Relaxed structures: amorphous Sn79Zr21 oxide

A learned potential made each cell by melting and quenching, and DFT then relaxed it at 0 K.

A cell of the glass, with its volume free (O66Sn26Zr7), relaxed in r2SCAN+rVV10:
99
Lattice="10.772 0 0 0 10.772 0 0 0 10.772" pbc="T T T"
Sn 8.404 3.369 0.054
O 7.727 6.299 0.082
Sn 5.749 5.728 0.294
Zr 0.449 8.608 0.387
O 2.268 1.088 0.549
O 2.409 7.76 0.644
O 10.545 10.604 0.645
O 6.565 3.859 0.86
O 3.917 5.799 1.087
O 4.243 9.768 1.079
O 8.527 1.657 1.291
Sn 4.041 1.504 1.429
O 9.264 4.621 1.449
O 7.614 8.477 1.367
O 10.123 7.529 1.549
O 0.651 2.658 1.646
O 1.434 5.272 1.696
Zr 8.511 6.576 2.097
O 1.474 9.488 2.06
Sn 6.287 9.754 2.067
Sn 0.95 0.654 2.182
O 5.73 0.864 2.197
O 4.217 3.36 2.267
O 6.368 6.051 2.272
Sn 3.234 8.738 2.596
Sn 0.043 4.223 2.749
Sn 6.031 4.037 2.921
Sn 3.107 5.154 2.887
O 2.79 1.074 3.059
O 5.215 8.401 3.141
Sn 8.627 1.342 3.3
O 10.355 0.414 3.541
O 7.661 10.317 3.509
O 2.815 7.082 3.641
O 7.025 2.609 3.901
O 9.708 2.992 3.912
O 9.786 5.558 3.939
O 8.003 7.52 3.937
O 1.718 4.131 4.038
O 4.701 5.218 4.058
O 7.24 5.047 4.294
Zr 6.075 6.841 4.407
O 0.325 7.97 4.459
O 2.983 9.623 4.488
Sn 3.249 0.925 4.998
O 4.336 2.607 5.137
Zr 8.675 4.042 5.309
Sn 9.527 7.18 5.252
O 5.492 0.207 5.36
Sn 2.002 8.016 5.411
Sn 7.535 10.102 5.53
O 8.104 1.262 5.595
O 6.289 8.484 5.668
Sn 6.136 2.123 5.846
O 1.663 1.832 5.958
Sn 1.712 3.844 6.048
O 2.122 5.968 6.149
O 9.046 8.995 6.178
O 8.51 5.827 6.395
O 5.578 5.976 6.491
O 3.665 7.999 6.635
O 7.2 3.629 6.708
O 10.603 4.231 6.687
O 1.13 9.383 6.789
O 3.399 0.089 6.854
Zr 4.971 9.554 6.857
O 10.532 7.094 7.229
Sn 3.778 6.081 7.3
O 3.256 4.119 7.441
O 6.872 10.358 7.535
O 5.326 1.951 7.778
Sn 7.039 5.423 7.823
Sn 10.202 8.988 7.799
Sn 1.728 0.202 7.94
O 7.317 7.363 8.305
O 10.459 0.169 8.389
Sn 10.342 5.473 8.395
O 2.231 1.944 8.748
Sn 4.097 3.06 8.944
O 4.777 9.85 8.898
O 8.607 4.643 9.017
Sn 6.147 0.674 9.148
O 5.479 4.798 9.136
O 3.31 6.757 9.114
O 7.711 1.899 9.524
O 0.899 4.451 9.453
O 1.943 9.565 9.463
O 9.395 8.963 9.672
O 0.445 6.866 9.826
O 10.106 2.341 10.036
Zr 9.179 0.466 10.147
Sn 7.443 8.182 10.095
Sn 3.69 8.687 10.106
O 4.834 1.718 10.312
Sn 1.269 2.653 10.421
O 7.196 10.241 10.386
O 3.014 3.797 10.479
O 5.45 7.681 10.468
Zr 2.121 5.791 10.565

A cell of the glass, with its volume free (O66Sn26Zr7), relaxed in r2SCAN+rVV10:
99
Lattice="10.6236 0 0 0 10.6236 0 0 0 10.6236" pbc="T T T"
O 8.987 8.011 0.149
O 4.737 1.997 0.226
O 2.068 1.17 0.279
O 7.578 2.455 0.351
O 1.097 9.047 0.374
O 7.325 5.49 0.453
Sn 7.164 9.086 0.523
O 10.343 2.746 0.579
O 3.983 6.933 0.699
O 2.239 3.989 0.988
O 1.4 6.533 1.085
O 5.043 4.661 1.191
O 5.012 9.609 1.411
O 10.5 0.284 1.487
O 7.43 0.125 1.571
Sn 10.521 7.894 1.624
Sn 8.883 1.539 1.687
Sn 6.902 3.983 1.748
Sn 5.345 0.961 1.832
Zr 0.102 4.482 1.839
O 6.699 7.717 1.929
Zr 3.296 5.383 2.002
Sn 1.619 1.206 2.267
O 9.585 6.194 2.31
O 8.844 3.434 2.564
O 6.345 2.383 2.775
O 3.557 1.11 2.86
O 9.104 8.73 2.937
O 1.077 2.931 3.048
Sn 5.211 8.531 3.132
O 0.97 8.42 3.24
Sn 8.012 6.955 3.292
O 6.856 5.228 3.406
O 1.82 5.714 3.522
O 9.423 1.021 3.636
O 4.254 6.698 3.58
O 3.8 4.13 3.673
O 5.718 10.443 3.894
O 1.392 0.271 4.051
O 3.497 9.028 4.104
O 10.426 4.548 4.252
O 6.561 7.821 4.436
Zr 10.275 9.758 4.389
Sn 2.24 7.458 4.504
Sn 9.309 2.806 4.643
Sn 3.483 0.292 4.747
Sn 5.24 5.119 4.703
Zr 1.895 3.95 4.781
O 8.851 6.931 5.206
O 2.806 2.115 5.533
Sn 6.816 0.267 5.586
O 7.816 1.934 5.564
O 5.822 3.468 5.737
O 0.671 8.262 5.749
O 8.296 9.442 5.662
O 8.533 4.307 5.849
O 0.366 2.781 5.91
O 4.946 0.793 6.137
Sn 10.023 5.605 6.054
O 1.327 5.411 6.238
O 10.306 0.186 6.251
O 3.56 4.455 6.318
O 6.209 5.911 6.289
Sn 7.237 7.644 6.319
O 3.096 7.305 6.356
O 2.513 10.324 6.489
Sn 4.393 2.589 6.875
O 5.805 8.944 6.854
Zr 1.272 1.321 6.95
Sn 7.179 4.003 7.224
Sn 1.906 8.638 7.363
O 7.488 0.344 7.569
Sn 9.159 9.88 7.669
Zr 2.814 5.553 7.862
O 8.516 7.932 7.945
O 9.717 5.411 8.054
O 3.058 1.929 8.217
O 5.957 2.669 8.221
O 0.501 9.728 8.39
O 8.536 2.954 8.458
O 7.008 5.472 8.615
O 0.368 1.725 8.734
O 4.261 6.913 8.692
O 1.524 7.078 8.663
Sn 5.127 8.878 8.686
O 1.616 4.116 8.899
O 3.183 9.248 9.065
Sn 7.262 1.456 9.243
Sn 10.3 3.633 9.249
O 4.103 4.46 9.205
Sn 8.603 6.354 9.576
O 8.986 0.08 9.668
O 6.181 10.339 9.742
O 6.395 7.756 9.82
Sn 0.411 0.21 10.13
Sn 3.088 2.847 10.067
Zr 5.441 5.797 10.096
Sn 2.446 7.725 10.339
O 9.942 5.142 10.566

A cell of the glass, with its volume free (O66Sn26Zr7), relaxed in r2SCAN+rVV10:
99
Lattice="10.7739 0 0 0 10.7739 0 0 0 10.7739" pbc="T T T"
Zr 0.645 0.936 0.132
O 9.488 5.01 0.147
O 9.395 0.93 0.204
Sn 2.426 3.889 0.365
O 7.216 8.349 0.351
O 4.754 7.587 0.583
O 1.004 7.669 0.671
O 2.435 1.9 0.772
O 4.042 4.848 0.809
Sn 2.928 8.619 0.791
O 5.941 2.874 0.873
O 6.955 0.203 1.147
O 1.792 10.304 1.202
O 4.335 10.066 1.438
O 8.426 3.053 1.457
Sn 10.139 4.042 1.872
O 1.286 4.736 1.919
Sn 6.143 9.196 1.855
O 9.129 9.804 1.902
Sn 8.614 1.095 2.199
Sn 4.617 6.139 2.175
Sn 3.105 0.741 2.326
O 2.882 7.277 2.398
O 10.556 1.981 2.47
O 9.802 6.114 2.49
Sn 0.946 6.701 2.549
O 6.754 5.052 2.599
O 3.77 2.566 2.855
Sn 5.766 3.3 2.871
O 5.428 7.742 3.078
O 7.094 1.779 3.388
O 0.587 8.422 3.592
O 4.357 4.871 3.714
O 8.041 7.745 3.673
O 6.717 9.879 3.737
O 1.721 0.598 3.806
Sn 9.477 9.095 3.794
O 9.5 4.078 3.902
Sn 8.272 5.742 3.879
O 4.177 0.154 4.041
O 9.317 0.31 4.171
Sn 0.09 1.58 4.547
O 1.383 3.254 4.701
O 1.104 6.018 4.683
Sn 5.972 0.734 4.797
O 5.346 2.708 4.843
Sn 3.431 3.403 4.829
Sn 6.187 8.16 4.907
O 6.749 6.128 5.126
Sn 2.751 0.008 5.501
O 2.768 8.792 5.488
Sn 10.772 4.483 5.592
Sn 1.096 7.778 5.691
O 9.978 8.443 5.776
O 9.3 5.825 5.913
O 9.86 2.664 6.041
O 0.767 0.363 6.078
O 4.858 7.264 6.142
O 5.402 9.823 6.078
O 3.191 1.885 6.295
O 7.583 8.551 6.297
O 3.869 4.523 6.48
O 6.864 1.051 6.553
O 7.029 3.902 6.59
Zr 5.796 5.438 6.77
Zr 8.149 2.52 7.338
O 2.23 6.91 7.272
Sn 8.822 7.281 7.271
O 0.89 4.4 7.46
Zr 3.818 8.402 7.483
O 3.141 10.406 7.487
O 0.797 8.801 7.634
Zr 7.009 10.014 7.593
O 8.979 0.511 7.723
Sn 10.769 10.574 7.835
Sn 2.785 5.135 8.059
O 7.162 6.386 8.092
Sn 3.113 1.508 8.307
O 4.526 6.197 8.503
O 10.228 6.603 8.646
O 5.545 8.748 8.572
O 8.536 8.788 8.646
O 8.979 3.753 8.743
O 1.201 1.083 8.903
O 3.113 3.383 9.116
O 6.856 2.601 9.176
Sn 10.635 4.644 9.287
Sn 0.864 7.831 9.426
O 2.78 8.449 9.55
O 7.104 10.716 9.488
O 4.309 0.754 9.649
Sn 6.015 7.158 9.729
O 1.685 5.534 9.791
O 10.701 9.766 9.889
Sn 5.983 1.297 10.435
Zr 7.641 3.99 10.534
Zr 8.611 9.786 10.51
O 0.526 3.143 10.609
O 6.565 5.561 10.67

A cell of the glass, with its volume free (O66Sn26Zr7), relaxed in r2SCAN+rVV10:
99
Lattice="10.7284 0 0 0 10.7284 0 0 0 10.7284" pbc="T T T"
O 4.13 9.257 0.004
O 2.311 0.332 0.169
O 7.803 4.522 0.326
Zr 4.331 0.643 0.361
Sn 3.39 5.204 0.414
O 6.442 7.663 0.507
Sn 0.574 1.245 0.583
O 9.522 2.346 0.801
Sn 6.138 3.578 0.771
Zr 1.955 8.834 0.837
Sn 7.951 9.067 0.824
O 8.111 0.277 1.072
O 3.421 7.051 1.095
O 10.058 4.779 1.474
O 8.691 7.161 1.528
O 0.793 7.451 1.49
Sn 4.918 8.194 1.733
O 4.497 4.089 1.766
O 0.545 10.233 1.834
O 2.044 4.688 1.92
O 5.562 10.239 1.916
O 3.891 1.608 2.287
O 7.182 2.735 2.444
O 1.216 2.075 2.462
O 3.25 9.188 2.502
Sn 9.111 3.342 2.591
Sn 0.51 5.899 2.66
O 7.879 9.195 2.891
Sn 2.923 3.235 3.006
Zr 7.559 0.535 3.105
O 9.421 1.417 3.413
O 7.624 5.182 3.429
Sn 8.005 7.219 3.428
O 5.8 7.301 3.428
Sn 4.23 10.695 3.496
Sn 0.629 0.439 3.606
O 10.275 4.16 4.007
O 9.945 6.908 4.006
O 5.866 0.966 4.135
O 1.765 6.513 4.144
O 4.256 4.498 4.291
O 2.539 0.267 4.477
Sn 6.206 4.518 4.616
O 10.49 9.664 4.75
O 2.008 3.629 4.857
O 4.952 9.518 4.97
O 7.956 10.666 5.201
O 7.667 7.586 5.401
Sn 0.478 7.754 5.353
O 0.623 1.315 5.462
Sn 5.586 7.743 5.529
O 6.693 2.932 5.556
Sn 2.83 5.373 5.551
Sn 0.101 3.271 5.71
Sn 6.189 0.148 6.088
O 3.85 7.004 6.133
O 1.867 8.799 6.24
Sn 9.677 0.181 6.259
O 9.238 2.158 6.325
O 6.141 5.795 6.287
O 4.436 1.026 6.437
Zr 2.423 0.111 6.614
O 8.741 4.78 6.566
O 1.378 6.306 6.694
Zr 8.388 6.585 7.117
O 9.956 7.916 7.11
Sn 7.756 3.101 7.237
O 6.156 9.018 7.151
O 3.627 4.499 7.341
O 0.504 3.886 7.501
O 0.542 10.586 7.548
O 2.574 1.895 7.713
O 6.757 1.289 7.754
O 3.413 9.454 7.839
Zr 2.468 7.623 7.904
O 8.729 10.373 7.988
Sn 4.66 2.148 8.126
O 6.044 3.679 8.203
Sn 5.238 5.512 8.263
Sn 2.086 3.616 8.645
O 7.046 6.498 8.643
O 4.368 7.259 8.744
Sn 10.301 9.297 8.803
Sn 5.151 9.189 8.921
O 8.637 2.725 9.027
O 4.631 0.453 9.136
O 9.499 5.647 9.305
O 2.261 5.463 9.527
O 1.302 8.445 9.478
Zr 8.02 0.844 9.716
O 3.702 2.945 9.849
O 6.784 9.906 9.909
O 8.975 8.264 9.973
O 10.076 0.169 10.086
O 0.847 2.968 10.138
Sn 9.789 3.922 10.228
O 5.26 5.153 10.307
Sn 8.025 6.428 10.462
O 6.159 1.831 10.643

A cell of the glass, with its volume free (O66Sn26Zr7), relaxed in r2SCAN+rVV10:
99
Lattice="10.8173 0 0 0 10.8173 0 0 0 10.8173" pbc="T T T"
O 7.777 8.572 0.035
Sn 6.991 10.534 0.076
Sn 9.588 1.816 0.423
O 0.967 5.473 0.368
O 2.511 8.159 0.383
O 4.877 10.09 0.378
O 3.847 5.747 0.529
O 0.37 9.706 0.558
O 9.455 3.809 0.723
Sn 4.199 1.271 0.918
Sn 2.45 4.442 1.191
O 7.827 1.284 1.276
O 5.674 7.476 1.391
Zr 5.728 5.405 1.451
Sn 4.066 8.631 1.492
O 7.697 6.079 1.634
O 4.084 3.229 1.722
O 2.758 10.778 1.691
Zr 0.337 7.112 1.764
O 6.859 9.87 2.094
O 10.507 1.116 2.177
Sn 7.601 8.017 2.164
O 6.773 3.697 2.273
O 9.542 8.328 2.293
O 1.385 3.367 2.402
Sn 0.937 10.362 2.416
Sn 8.607 4.525 2.48
O 5.285 1.255 2.644
O 10.242 5.652 2.874
O 1.939 6.054 2.859
O 1.319 8.511 2.942
Sn 7.166 0.716 3.131
O 4.951 5.29 3.319
O 3.862 8.48 3.427
Sn 5.232 3.158 3.613
O 9.601 3.365 3.833
Zr 0.854 4.536 3.954
O 6.559 7.821 4.047
O 8.795 0.34 4.287
Sn 10.365 1.556 4.289
O 0.928 0.077 4.382
O 7.816 5.208 4.403
O 6.988 2.262 4.538
Zr 2.157 7.579 4.646
O 6.406 10.543 4.831
O 3.953 2.128 4.925
O 1.152 2.602 4.905
Sn 6.021 6.072 4.982
Sn 5.085 9.1 4.967
O 2.059 5.594 5.334
O 0.154 7.935 5.268
O 3.362 10.11 5.386
O 5.303 4.227 5.47
O 4.287 7.208 5.606
Zr 2.389 0.998 5.68
Sn 8.775 4.061 5.721
O 10.563 4.836 5.888
Sn 7.589 0.878 6.042
O 9.402 2.112 6.203
Sn 4.688 2.824 6.725
O 6.908 6.736 6.675
O 2.087 8.049 6.743
O 7.441 3.645 7.039
O 5.396 9.052 7.079
O 6.02 1.287 7.233
O 2.667 3.431 7.206
Sn 1.395 5.02 7.16
Sn 0.042 8.12 7.213
O 8.772 10.669 7.277
O 0.966 1.114 7.413
O 3.549 1.222 7.521
Sn 3.837 7.708 7.627
Sn 9.885 1.214 8.174
O 2.996 5.925 8.199
O 0.303 6.389 8.184
Zr 6.984 7.89 8.219
O 9.034 8.193 8.245
O 5.266 3.776 8.342
Zr 4.872 0.048 8.631
O 0.46 3.849 8.63
Sn 1.958 2.307 8.829
O 3.446 9.337 8.795
O 0.444 9.383 8.812
O 5.268 6.915 8.949
Sn 7.28 3.851 8.989
O 6.596 9.87 9.006
O 8.471 5.433 9.118
O 8.629 2.4 9.335
Sn 4.292 5.093 9.476
Sn 10.323 5.307 9.81
O 0.295 1.511 9.895
O 2.946 0.802 9.988
O 8.989 0.047 10.139
O 2.945 3.559 10.119
Sn 9.635 8.94 10.118
Sn 1.985 9.774 10.12
O 5.652 1.334 10.208
O 6.107 4.569 10.453
O 10.163 7.142 10.733
